Relaxed crystal structures

FeNi5Ge3 (P63/mcm), relaxed in r2SCAN:
{"group": "P6_3/mcm", "cell": {"a": 6.945, "c": 5.054}, "sites": [["Fe", "2b", 0, 0, 0], ["Ni", "4d", "1/3", "2/3", 0], ["Ni", "6g", 0.3221, 0, 0.25], ["Ge", "6g", 0.6529, 0, 0.25]]}

Ni5CuGe3 (P63/mcm), relaxed in r2SCAN:
{"group": "P6_3/mcm", "cell": {"a": 6.947, "c": 5.032}, "sites": [["Cu", "2b", 0, 0, 0], ["Ni", "4d", "1/3", "2/3", 0], ["Ni", "6g", 0.3102, 0, 0.25], ["Ge", "6g", 0.6423, 0, 0.25]]}

Ni5AlGe3 (P63/mcm), relaxed in r2SCAN:
{"group": "P6_3/mcm", "cell": {"a": 6.99, "c": 5.144}, "sites": [["Al", "2b", 0, 0, 0], ["Ni", "4d", "1/3", "2/3", 0], ["Ni", "6g", 0.3076, 0, 0.25], ["Ge", "6g", 0.639, 0, 0.25]]}

MgNi5Ge3 (P63/mcm), relaxed in r2SCAN:
{"group": "P6_3/mcm", "cell": {"a": 6.999, "c": 5.255}, "sites": [["Mg", "2b", 0, 0, 0], ["Ni", "4d", "1/3", "2/3", 0], ["Ni", "6g", 0.3294, 0, 0.25], ["Ge", "6g", 0.6537, 0, 0.25]]}

Ni5BeGe3 (P63/mcm), relaxed in r2SCAN:
{"group": "P6_3/mcm", "cell": {"a": 6.921, "c": 4.915}, "sites": [["Be", "2b", 0, 0, 0], ["Ni", "4d", "1/3", "2/3", 0], ["Ni", "6g", 0.2794, 0, 0.25], ["Ge", "6g", 0.6237, 0, 0.25]]}

Ni5ZnGe3 (P63/mcm), relaxed in r2SCAN:
{"group": "P6_3/mcm", "cell": {"a": 7.001, "c": 5.06}, "sites": [["Zn", "2b", 0, 0, 0], ["Ni", "4d", "1/3", "2/3", 0], ["Ni", "6g", 0.302, 0, 0.25], ["Ge", "6g", 0.6319, 0, 0.25]]}

VNi5Ge3 (P63/mcm), relaxed in r2SCAN:
{"group": "P6_3/mcm", "cell": {"a": 6.976, "c": 5.103}, "sites": [["V", "2b", 0, 0, 0], ["Ni", "4d", "1/3", "2/3", 0], ["Ni", "6g", 0.3384, 0, 0.25], ["Ge", "6g", 0.6647, 0, 0.25]]}

CoNi5Ge3 (P63/mcm), relaxed in r2SCAN:
{"group": "P6_3/mcm", "cell": {"a": 6.909, "c": 5.023}, "sites": [["Co", "2b", 0, 0, 0], ["Ni", "4d", "1/3", "2/3", 0], ["Ni", "6g", 0.339, 0, 0.25], ["Ge", "6g", 0.6713, 0, 0.25]]}

Co3Ni2BeGe3 (P63/mcm), relaxed in r2SCAN:
{"group": "P6_3/mcm", "cell": {"a": 6.921, "c": 4.841}, "sites": [["Be", "2b", 0, 0, 0], ["Ni", "4d", "1/3", "2/3", 0], ["Co", "6g", 0.2742, 0, 0.25], ["Ge", "6g", 0.6188, 0, 0.25]]}

Co3Ni2Ge3B (P63/mcm), relaxed in r2SCAN:
{"group": "P6_3/mcm", "cell": {"a": 6.808, "c": 5.031}, "sites": [["B", "2b", 0, 0, 0], ["Ni", "4d", "1/3", "2/3", 0], ["Co", "6g", 0.2286, 0, 0.25], ["Ge", "6g", 0.5956, 0, 0.25]]}

Co3Ni2Ge3B (P63/mcm), no spin, relaxed in r2SCAN:
{"group": "P6_3/mcm", "cell": {"a": 6.813, "c": 4.919}, "sites": [["B", "2b", 0, 0, 0], ["Ni", "4d", "1/3", "2/3", 0], ["Co", "6g", 0.2342, 0, 0.25], ["Ge", "6g", 0.5997, 0, 0.25]]}

MnNi5Ge3 (P63/mcm), relaxed in r2SCAN:
{"group": "P6_3/mcm", "cell": {"a": 6.932, "c": 5.189}, "sites": [["Mn", "2b", 0, 0, 0], ["Ni", "4d", "1/3", "2/3", 0], ["Ni", "6g", 0.3225, 0, 0.25], ["Ge", "6g", 0.6519, 0, 0.25]]}

Co3Ni2BeGe3 (P63/mmc), relaxed in r2SCAN:
{"group": "P6_3/mmc", "cell": {"a": 3.903, "c": 15.624}, "sites": [["Be", "2a", 0, 0, 0], ["Co", "4e", 0, 0, 0.1551], ["Ni", "4f", "1/3", "2/3", 0.0491], ["Ge", "4f", "1/3", "2/3", 0.8988], ["Ge", "2c", "1/3", "2/3", 0.25], ["Co", "2d", "1/3", "2/3", 0.75]]}

Co3Ni2BeGe3 (P3m1), relaxed in r2SCAN:
{"group": "P3m1", "cell": {"a": 3.922, "c": 7.716}, "sites": [["Be", "1a", 0, 0, 0], ["Co", "1a", 0, 0, 0.3191], ["Co", "1a", 0, 0, 0.6703], ["Ni", "1b", "1/3", "2/3", 0.1091], ["Ge", "1b", "1/3", "2/3", 0.4424], ["Ge", "1b", "1/3", "2/3", 0.7991], ["Ge", "1c", "2/3", "1/3", 0.1893], ["Co", "1c", "2/3", "1/3", 0.5375], ["Ni", "1c", "2/3", "1/3", 0.8785]]}
